Relaxed surfaces of Tb6CoBi2 (P-62m)

Miller indices refer to the conventional cell with roughly a = 8.4 Å, c = 4.2 Å. A slab's termination, or an adsorbate's site, needn't be the most stable one. Unless it was free, the lattice is the bulk crystal's, which may come from another functional.

A (11-20) slab (6 Bi, 3 Co and 18 Tb atoms, net moment 7.7 μB), relaxed in r2SCAN with the first 9 atoms held:
27
Lattice="4.1452 0 0 0 14.509 0 0 0 26.7045" pbc="T T F"
Tb 2.073 7.254 11.878
Tb 0 4.374 12.18
Tb 0 10.135 12.18
Tb 0 0 12.982
Bi 2.073 2.418 13.844
Co 0 7.254 13.844
Bi 2.073 12.091 13.844
Tb 2.073 5.553 14.826
Tb 2.073 8.956 14.826
Tb 2.073 0 7.582
Tb 0 2.817 8.239
Tb 0 11.692 8.239
Tb 0 7.254 9.127
Co 0 0 9.365
Bi 2.073 4.9 9.574
Bi 2.073 9.609 9.574
Tb 2.073 1.648 10.584
Tb 2.073 12.861 10.584
Tb 2.073 0 16.093
Tb 0 2.886 16.343
Tb 0 11.623 16.343
Tb 0 7.254 17.305
Co 0 0 17.915
Bi 2.073 4.793 17.979
Bi 2.073 9.716 17.979
Tb 2.073 1.691 19.002
Tb 2.073 12.818 19.002

A (21-30) slab (8 Bi, 4 Co and 24 Tb atoms, net moment 6.7 μB), relaxed in r2SCAN with the first 12 atoms held:
36
Lattice="4.1452 0 0 0 22.1628 0 0 0 27.0701" pbc="T T F"
Tb 0 20.603 11.521
Bi 2.073 6.332 11.696
Co 0 1.583 12.61
Tb 0 16.459 13.134
Tb 0 12.013 13.174
Tb 2.073 3.44 13.253
Tb 2.073 9.127 13.422
Bi 2.073 18.997 13.524
Tb 2.073 0.098 13.896
Tb 0 6.355 14.263
Bi 2.073 14.248 14.438
Co 0 9.498 15.352
Tb 2.073 15.51 7.819
Tb 0 18.552 7.952
Tb 0 12.806 8.942
Bi 2.073 20.592 9.072
Co 0 15.529 9.613
Tb 2.073 17.552 10.436
Tb 2.073 1.209 10.673
Tb 0 4.101 10.718
Tb 0 8.584 10.749
Bi 2.073 10.998 10.7
Tb 2.073 14.33 11.115
Tb 2.073 11.323 15.903
Tb 0 19.952 15.903
Tb 0 2.27 16.088
Bi 2.073 4.769 16.209
Tb 2.073 17.123 16.251
Tb 2.073 8.01 16.708
Tb 0 14.359 16.944
Bi 2.073 0.018 17.131
Co 0 17.597 17.967
Tb 0 10.647 18.427
Tb 2.073 19.392 18.747
Bi 2.073 12.915 18.924
Tb 2.073 16.081 19.354

A (0001) slab (6 Bi, 3 Co and 18 Tb atoms, net moment 8.6 μB), relaxed in r2SCAN with the first 9 atoms held:
27
Lattice="8.3767 0 0 -4.1884 7.2545 0 0 0 25.7429" pbc="T T F"
Co 0 0 11.835
Tb 3.327 0 11.835
Tb -1.663 2.881 11.835
Tb 2.525 4.374 11.835
Tb 6.412 0 13.908
Tb 0.983 1.702 13.908
Bi 4.188 2.418 13.908
Bi 0 4.836 13.908
Tb -3.206 5.553 13.908
Tb 2.491 0 7.692
Tb -1.245 2.157 7.692
Tb 2.943 5.097 7.692
Co 0 0 8.557
Bi 4.188 2.418 9.325
Bi 0 4.836 9.325
Tb 6.284 0 10.114
Tb 1.046 1.812 10.114
Tb -3.142 5.442 10.114
Tb 3.34 0 15.954
Tb -1.67 2.893 15.954
Tb 2.518 4.362 15.954
Co 0 0 16.117
Tb 6.269 0 17.959
Tb 1.054 1.825 17.959
Tb -3.135 5.429 17.959
Bi 4.188 2.418 18.079
Bi 0 4.836 18.079
